Relaxed surfaces of Ba4In2O (I41/amd)

Miller indices refer to the conventional cell with roughly a = 5.5 Å, c = 31.8 Å. A slab's termination, or an adsorbate's site, needn't be the most stable one. Unless it was free, the lattice is the bulk crystal's, which may come from another functional.

A (001) slab (8 Ba, 4 In and 2 O atoms), relaxed in RPBE with the first 5 atoms held:
14
Lattice="5.6287 0 0 0 5.6287 0 0 0 29.0068" pbc="T T F"
Ba 0 1.407 12.965
O 2.814 1.407 13.081
Ba 2.814 4.222 13.197
Ba 2.814 1.407 15.81
In 0 4.222 15.843
Ba 2.814 4.222 7.466
In 0 1.407 8.088
In 0 4.222 10.239
Ba 2.814 1.407 10.354
Ba 0 1.407 18.298
In 2.814 4.222 18.356
O 0 1.407 20.854
Ba 0 4.222 20.971
Ba 2.814 1.407 21.222

A (001) slab with N added as an adsorbate (8 Ba, 4 In, 1 N and 2 O atoms), relaxed in RPBE with the first 10 atoms held:
15
Lattice="5.6287 0 0 0 5.6287 0 0 0 29.0068" pbc="T T F"
Ba 2.814 1.407 6.534
Ba 0 4.222 6.786
O 0 1.407 6.903
In 2.814 4.222 9.401
Ba 0 1.407 9.459
Ba 2.814 1.407 11.947
In 0 4.222 11.914
Ba 2.814 4.222 14.56
O 2.814 1.407 14.676
Ba 0 1.407 14.792
Ba 2.951 1.293 17.55
In 5.604 4.13 17.717
N 4.191 5.392 19.056
In 0.205 1.008 19.852
Ba 2.979 4.029 20.552

A (001) slab with N added as an adsorbate (8 Ba, 4 In, 1 N and 2 O atoms), relaxed in RPBE with the first 10 atoms held:
15
Lattice="5.6287 0 0 0 5.6287 0 0 0 29.0068" pbc="T T F"
Ba 2.814 1.407 6.534
Ba 0 4.222 6.786
O 0 1.407 6.903
In 2.814 4.222 9.401
Ba 0 1.407 9.459
Ba 2.814 1.407 11.947
In 0 4.222 11.914
Ba 2.814 4.222 14.56
O 2.814 1.407 14.676
Ba 0 1.407 14.792
In 5.616 4.222 17.49
Ba 3.014 1.407 17.577
In 0.214 1.407 19.482
N 2.251 1.407 20.046
Ba 2.61 4.222 20.382

A (001) slab with N added as an adsorbate (8 Ba, 4 In, 1 N and 2 O atoms), relaxed in RPBE with the first 9 atoms held:
15
Lattice="5.6287 0 0 0 5.6287 0 0 0 29.0068" pbc="T T F"
Ba 2.814 4.222 6.216
In 0 1.407 6.838
In 0 4.222 8.989
Ba 2.814 1.407 9.104
Ba 0 1.407 11.715
O 2.814 1.407 11.831
Ba 2.814 4.222 11.947
Ba 2.814 1.407 14.56
In 0 4.222 14.593
Ba 0.004 1.558 17.213
In 2.768 4.61 17.326
N 2.6 4.057 19.461
O 5.509 1.355 19.68
Ba 2.816 1.52 20.034
Ba 0.002 4.345 20.039

A (001) slab (8 Ba, 4 In and 2 O atoms), relaxed in RPBE with the first 10 atoms held:
14
Lattice="5.6287 0 0 0 5.6287 0 0 0 29.0068" pbc="T T F"
Ba 2.814 1.407 6.534
Ba 0 4.222 6.786
O 0 1.407 6.903
In 2.814 4.222 9.401
Ba 0 1.407 9.459
Ba 2.814 1.407 11.947
In 0 4.222 11.914
Ba 2.814 4.222 14.56
O 2.814 1.407 14.676
Ba 0 1.407 14.792
Ba 2.815 1.408 17.4
In 0.002 4.222 17.493
In 0.001 1.416 19.667
Ba 2.814 4.219 20.273

A (103) slab with Ba4O beyond the crystal's formula (24 Ba, 10 In and 6 O atoms), relaxed in r2SCAN:
40
Lattice="5.5157 0 0 -2.7579 17.4636 0 0 0 29.2648" pbc="T T F"
Ba 1.379 15.161 7.331
Ba 1.379 1.16 7.59
Ba 4.137 3.364 9.11
Ba 1.379 9.212 9.138
O 1.379 3.146 9.191
In -1.379 15.487 9.397
Ba -1.379 11.674 10.174
In 1.379 17.268 10.234
Ba 1.379 5.503 10.453
O 1.379 11.279 10.462
Ba 1.379 1.776 11.445
In 4.137 7.753 11.418
Ba 1.379 13.819 11.493
In 4.137 4.486 12.688
Ba 1.379 10.246 12.854
Ba -1.379 15.852 12.907
Ba 1.379 6.477 13.971
O 1.379 0.808 14.052
Ba 4.137 1.023 14.075
In -1.379 12.517 14.114
Ba 4.137 8.602 15.19
O 1.379 8.816 15.213
In 1.379 14.571 15.15
Ba 1.379 3.147 15.294
Ba 1.379 11.236 16.358
Ba -1.379 16.842 16.411
In 4.137 5.139 16.577
In 4.137 1.871 17.847
Ba 1.379 7.848 17.82
Ba -1.379 13.269 17.772
Ba 1.379 4.121 18.812
O -1.379 15.808 18.803
In -1.379 9.819 19.031
Ba 1.379 15.414 19.09
In 1.379 11.601 19.868
Ba 1.379 0.412 20.127
O 1.379 6.478 20.074
Ba 4.137 6.26 20.155
Ba 1.379 8.464 21.675
Ba -1.379 11.927 21.934

A (103) slab (24 Ba, 12 In and 6 O atoms), relaxed in r2SCAN with the first 14 atoms held:
42
Lattice="5.5157 0 0 -2.7579 17.4636 0 0 0 29.2648" pbc="T T F"
Ba -1.379 15.88 12.757
In 4.137 4.462 12.878
Ba 1.379 10.319 12.898
O 1.379 0.773 14.025
Ba 1.379 6.495 13.972
Ba 4.137 0.934 14.112
In -1.379 12.541 14.093
Ba 4.137 8.69 15.153
O 1.379 8.851 15.24
In 1.379 14.547 15.172
Ba 1.379 3.129 15.293
In 4.137 5.162 16.386
Ba -1.379 16.769 16.367
Ba 1.379 11.208 16.507
Ba 1.379 15.32 7.197
Ba 1.379 1.454 7.684
Ba 1.379 9.993 8.308
In 4.137 7.81 8.856
In -1.379 15.645 9.221
O 1.379 3.364 9.287
Ba 4.137 3.759 9.392
Ba 1.379 5.957 10.091
In 1.379 17.417 10.151
Ba -1.379 11.235 10.442
O 1.379 11.331 10.448
Ba 1.379 13.814 11.208
Ba 1.379 1.996 11.514
In 4.137 7.69 11.766
In 4.137 1.934 17.499
Ba 1.379 7.628 17.751
Ba -1.379 13.274 18.057
O -1.379 15.756 18.816
Ba 1.379 15.853 18.823
In -1.379 9.671 19.114
Ba 1.379 3.667 19.174
Ba 4.137 5.865 19.873
O 1.379 6.26 19.978
In 1.379 11.443 20.043
In 4.137 1.814 20.408
Ba -1.379 17.095 20.957
Ba 1.379 8.17 21.58
Ba -1.379 11.768 22.068

A (103) slab with Ba4O beyond the crystal's formula (24 Ba, 10 In and 6 O atoms), relaxed in r2SCAN:
40
Lattice="5.5157 0 0 -2.7579 17.4636 0 0 0 29.3314" pbc="T T F"
Ba 4.137 5.382 7.796
Ba 1.379 0.999 7.988
O 1.379 5.952 8.206
Ba 1.379 8.274 8.565
Ba -1.379 14.333 8.988
In 4.137 2.389 9.602
Ba -1.379 10.593 10.249
In 1.379 16.745 10.199
Ba 1.379 4.933 10.488
O -1.379 13.106 11.223
Ba 1.379 13.281 11.521
In 4.137 7.267 11.613
Ba 1.379 1.194 11.764
In 1.379 9.285 12.395
Ba -1.379 15.358 12.864
Ba 4.137 3.399 13.033
O 1.379 3.541 13.164
Ba -1.379 11.517 13.797
Ba 1.379 6.008 14.099
In 1.379 17.318 14.24
In 1.379 14.168 15.092
Ba 4.137 8.014 15.233
Ba 1.379 2.505 15.534
O -1.379 10.481 16.168
Ba 1.379 10.623 16.298
Ba -1.379 16.127 16.467
In 4.137 4.737 16.936
Ba -1.379 12.828 17.567
In 1.379 6.755 17.718
Ba 4.137 0.741 17.811
O 1.379 0.916 18.108
Ba -1.379 9.089 18.843
Ba 1.379 3.429 19.083
In 1.379 14.74 19.132
In 1.379 11.633 19.729
Ba -1.379 17.153 20.344
Ba 4.137 5.748 20.767
O 4.137 8.07 21.125
Ba -1.379 13.023 21.344
Ba 1.379 8.64 21.535

A (103) slab with Ba2O2 beyond the crystal's formula (18 Ba, 8 In and 6 O atoms), relaxed in r2SCAN:
32
Lattice="5.5157 0 0 -2.7579 17.4636 0 0 0 26.7292" pbc="T T F"
Ba 4.137 3.478 7.713
O 1.379 3.916 8.078
Ba 1.379 6.226 8.786
Ba -1.379 10.768 9.083
In 1.379 17.454 9.171
O 1.379 11.313 9.484
Ba 1.379 2.246 9.944
Ba 1.379 13.626 10.174
In 4.137 7.526 10.703
Ba -1.379 16.067 11.331
In 4.137 4.612 11.457
Ba 1.379 10.165 11.711
O 1.379 0.832 12.556
Ba 4.137 1.033 12.557
In -1.379 12.608 12.825
Ba 1.379 6.503 12.912
Ba 1.379 3.121 13.818
In 1.379 14.479 13.904
Ba 4.137 8.591 14.172
O 1.379 8.792 14.173
Ba -1.379 16.923 15.018
In 4.137 5.013 15.273
Ba 1.379 11.021 15.398
In 4.137 2.099 16.027
Ba -1.379 13.462 16.556
Ba 1.379 7.378 16.785
O -1.379 15.775 17.245
In -1.379 9.634 17.558
Ba 1.379 16.319 17.647
Ba 1.379 3.398 17.943
O 1.379 5.708 18.651
Ba 4.137 6.146 19.016

A (103) slab with Ba12O5 beyond the crystal's formula (40 Ba, 14 In and 12 O atoms), relaxed in r2SCAN:
66
Lattice="5.5157 0 0 0 34.9272 0 0 0 26.8361" pbc="T T F"
Ba 1.379 15.434 7.868
Ba 4.137 33.677 8.024
Ba 4.137 21.531 8.201
Ba 1.379 4.18 8.334
Ba 1.379 8.373 8.279
O 4.137 15.754 8.274
O 1.379 33.538 8.335
Ba 4.137 25.89 8.459
In 1.379 11.85 9.139
O 4.137 23.623 9.402
Ba 4.137 17.818 9.521
O 1.379 6.194 9.639
Ba 1.379 31.468 9.618
Ba 1.379 0.599 9.804
Ba 4.137 13.922 9.975
Ba 1.379 23.644 10.004
Ba 4.137 6.289 10.244
In 1.379 20.19 10.554
In 4.137 2.817 10.769
Ba 4.137 10.415 11.135
Ba 1.379 27.849 11.06
In 1.379 16.789 11.772
In 4.137 34.366 11.811
Ba 4.137 22.923 12.105
Ba 1.379 5.388 12.231
O 1.379 30.264 12.193
Ba 4.137 30.499 12.32
O 4.137 12.713 12.554
Ba 1.379 12.98 12.556
In 4.137 26.627 12.909
Ba 4.137 18.966 12.981
Ba 1.379 1.5 13.214
In 1.379 9.082 13.297
In 1.379 25.017 13.539
Ba 1.379 32.599 13.622
In 4.137 7.471 13.927
Ba 4.137 15.133 13.855
Ba 1.379 21.118 14.28
O 4.137 21.386 14.282
Ba 4.137 3.6 14.516
O 1.379 3.835 14.643
Ba 1.379 28.711 14.605
Ba 4.137 11.175 14.731
In 4.137 34.66 15.025
In 1.379 17.31 15.064
Ba 4.137 23.684 15.701
Ba 1.379 6.25 15.776
In 4.137 31.282 16.067
In 1.379 13.909 16.282
Ba 4.137 27.81 16.592
Ba 1.379 10.455 16.832
Ba 4.137 20.176 16.861
Ba 1.379 33.499 17.032
Ba 1.379 2.63 17.218
O 1.379 27.905 17.197
Ba 4.137 16.28 17.315
O 4.137 10.476 17.434
In 1.379 22.248 17.697
Ba 4.137 8.209 18.377
O 1.379 0.561 18.501
Ba 1.379 29.918 18.502
Ba 4.137 12.567 18.636
O 4.137 18.345 18.563
Ba 1.379 25.726 18.557
Ba 4.137 0.422 18.812
Ba 1.379 18.664 18.968

A (103) slab (24 Ba, 12 In and 6 O atoms), relaxed in r2SCAN:
42
Lattice="5.5157 0 0 -2.7579 17.4636 0 0 0 31.7602" pbc="T T F"
Ba 1.379 5.195 8.186
Ba 1.379 1.152 8.876
In 4.137 7.114 9.855
Ba 1.379 9.312 10
O 1.379 3.465 10.138
Ba 4.137 3.611 10.631
In -1.379 15.595 10.777
In 1.379 17.364 11.21
Ba -1.379 11.363 11.549
O 1.379 11.291 11.669
Ba 1.379 5.776 11.923
Ba 1.379 13.855 12.33
Ba 1.379 1.799 12.651
In 4.137 7.841 12.915
Ba 1.379 10.294 14.053
In 4.137 4.513 14.202
Ba -1.379 15.756 14.208
O 1.379 0.77 15.128
Ba 4.137 0.924 15.26
Ba 1.379 6.545 15.345
In -1.379 12.495 15.484
In 1.379 14.593 16.276
Ba 1.379 3.079 16.415
Ba 4.137 8.701 16.501
O 1.379 8.854 16.632
In 4.137 5.112 17.558
Ba 1.379 11.332 17.552
Ba -1.379 16.794 17.708
In 4.137 1.784 18.845
Ba 1.379 7.826 19.11
Ba -1.379 13.233 19.43
Ba 1.379 3.848 19.837
O -1.379 15.797 20.091
Ba 1.379 15.725 20.211
In -1.379 9.724 20.551
In 1.379 11.492 20.983
Ba 4.137 6.013 21.129
O 1.379 6.159 21.622
Ba 1.379 0.312 21.76
In 4.137 2.51 21.905
Ba 1.379 8.472 22.884
Ba 1.379 4.429 23.574

A (103) slab with Ba6O4 beyond the crystal's formula (38 Ba, 16 In and 12 O atoms), relaxed in r2SCAN:
66
Lattice="5.5157 0 0 0 34.9272 0 0 0 26.8361" pbc="T T F"
Ba 1.379 15.43 7.728
Ba 4.137 33.118 7.782
O 1.379 33.554 8.124
O 4.137 15.76 8.172
Ba 4.137 21.472 8.185
Ba 1.379 0.954 8.779
Ba 4.137 5.393 8.969
In 1.379 11.941 9.203
In 4.137 29.667 9.307
O 1.379 5.932 9.385
Ba 4.137 17.82 9.431
Ba 1.379 23.569 9.522
O 4.137 23.552 9.486
Ba 4.137 14.017 9.961
Ba 1.379 31.931 10.028
Ba 1.379 8.247 10.059
Ba 4.137 26.081 10.377
In 1.379 20.124 10.5
In 4.137 2.243 10.682
Ba 4.137 10.601 11.329
Ba 1.379 28.372 11.507
In 4.137 34.276 11.485
Ba 1.379 4.826 11.637
In 1.379 16.804 11.668
Ba 4.137 22.611 12.003
O 4.137 12.922 12.613
Ba 1.379 13.179 12.585
O 1.379 30.592 12.701
Ba 4.137 30.8 12.691
In 4.137 7.233 12.806
Ba 1.379 1.227 12.903
Ba 4.137 18.812 12.964
In 1.379 24.976 13.016
In 1.379 9.122 13.82
Ba 4.137 15.287 13.872
Ba 1.379 32.872 13.933
In 4.137 26.866 14.03
Ba 4.137 3.299 14.145
O 1.379 3.507 14.135
O 4.137 21.177 14.223
Ba 1.379 20.919 14.251
Ba 4.137 11.488 14.833
In 1.379 17.294 15.168
Ba 1.379 29.273 15.199
Ba 1.379 5.726 15.329
In 4.137 34.75 15.351
Ba 4.137 23.498 15.507
In 4.137 31.856 16.154
In 1.379 13.974 16.336
Ba 4.137 8.018 16.459
Ba 1.379 2.167 16.808
Ba 1.379 25.851 16.777
Ba 4.137 20.081 16.875
Ba 1.379 10.53 17.314
O 4.137 10.547 17.35
Ba 4.137 16.278 17.405
In 4.137 4.432 17.529
O 1.379 28.166 17.451
In 1.379 22.158 17.633
Ba 4.137 28.706 17.867
Ba 1.379 33.145 18.057
O 1.379 0.545 18.712
Ba 4.137 12.627 18.651
O 4.137 18.339 18.664
Ba 4.137 0.981 19.054
Ba 1.379 18.669 19.108

A (103) slab with Ba6O beyond the crystal's formula (26 Ba, 10 In and 6 O atoms), relaxed in r2SCAN:
42
Lattice="5.5157 0 0 -2.7579 17.4636 0 0 0 31.4799" pbc="T T F"
Ba 1.379 13.82 8.053
Ba -1.379 16.455 8.627
Ba 1.379 10.021 9.06
Ba 1.379 6.312 10.127
In -1.379 12.729 10.145
Ba 4.137 0.894 10.334
O 1.379 0.676 10.436
O 1.379 8.708 11.262
In 1.379 14.576 11.375
Ba 4.137 8.554 11.606
Ba 1.379 2.912 11.808
Ba -1.379 16.546 12.51
Ba 1.379 11.22 12.641
In 4.137 5.119 12.685
Ba -1.379 13.193 13.831
In 4.137 1.871 13.991
Ba 1.379 7.64 14.049
O -1.379 15.532 15.126
Ba 1.379 15.778 15.131
Ba 1.379 3.912 15.198
In -1.379 9.918 15.235
In 1.379 11.943 16.244
Ba 1.379 0.486 16.282
Ba 4.137 6.084 16.348
O 1.379 6.33 16.354
Ba -1.379 14.221 17.431
In 4.137 2.526 17.488
Ba 1.379 8.669 17.649
Ba -1.379 10.642 18.839
In 1.379 16.742 18.795
Ba 1.379 5.315 18.969
Ba 1.379 1.486 19.672
Ba 1.379 13.307 19.874
In 4.137 7.286 20.105
O -1.379 13.154 20.218
O 1.379 3.721 21.044
Ba 4.137 3.504 21.146
In 1.379 9.133 21.335
Ba -1.379 15.55 21.353
Ba -1.379 11.84 22.42
Ba 1.379 5.407 22.853
Ba 4.137 8.041 23.426
